Relaxed structures: Fm-3m NaBr(110) on Immm RbO(001)

1 cell of NaBr(110) on 1 of RbO(001), with [1-10] along [100]; the film is strained by +1.0% and −0.6% in the plane and +0.1% along its normal. The learned potential PET-MAD placed the film on the substrate, for up to three pairs of terminations. DFT then relaxed up to 6 Å on each side of the interface, with the rest of the substrate held and the rest of the film rigid, and the same atoms of each slab alone.

The interface (9 Br, 9 Na, 12 O and 12 Rb atoms), relaxed in r2SCAN+rVV10:
42
Lattice="4.14 0 0 0 5.951 0 0 0 53.76" pbc="T T F"
Rb 4.13 5.941 6.663
O 2.062 0.753 8.24
O 2.061 5.193 8.244
Rb 2.069 2.973 9.863
Rb 4.135 0 9.972
O 4.136 2.219 11.667
O 4.139 3.724 11.665
Rb 0 0 13.44
Rb 2.07 2.975 13.376
O 2.07 0.758 15.164
O 2.07 5.193 15.164
Rb 0 0 16.888
Rb 2.07 2.975 16.952
O 0 2.218 18.676
O 0 3.733 18.676
Rb 2.07 2.975 20.401
Rb 0 0 20.465
O 2.069 0.744 22.186
O 2.069 5.202 22.185
Rb 2.064 2.972 23.88
Rb 4.138 5.95 24.028
O 4.133 2.236 25.619
O 4.133 3.725 25.632
Rb 2.062 2.982 27.221
Br 4.114 3.013 30.249
Na 4.111 0.027 30.369
Na 2.041 3.022 32.307
Br 2.04 0.045 32.371
Na 4.109 0.051 34.49
Br 4.109 3.026 34.46
Br 2.039 0.057 36.559
Na 2.039 3.033 36.559
Na 4.109 0.057 38.644
Br 4.109 3.033 38.644
Br 2.039 0.057 40.73
Na 2.039 3.033 40.73
Na 4.107 0.056 42.784
Br 4.11 3.031 42.834
Br 2.038 0.056 44.871
Na 2.047 3.034 44.995
Na 4.105 0.058 46.806
Br 4.116 3.03 47.027

The strained slab of Fm-3m NaBr(110) alone (9 Br and 9 Na atoms), relaxed in r2SCAN+rVV10:
18
Lattice="4.14 0 0 0 5.951 0 0 0 30.24" pbc="T T F"
Br 4.103 3.012 6.739
Na 4.095 0.038 6.956
Na 2.032 3.013 8.768
Br 2.027 0.037 8.893
Br 4.1 3.013 10.932
Na 4.098 0.038 10.977
Br 2.029 0.04 13.033
Na 2.029 3.015 13.033
Na 4.099 0.04 15.119
Br 4.099 3.015 15.119
Br 2.029 0.04 17.205
Na 2.029 3.015 17.205
Na 4.097 0.039 19.259
Br 4.1 3.014 19.309
Br 2.028 0.038 21.345
Na 2.037 3.016 21.47
Na 4.095 0.041 23.281
Br 4.106 3.013 23.501
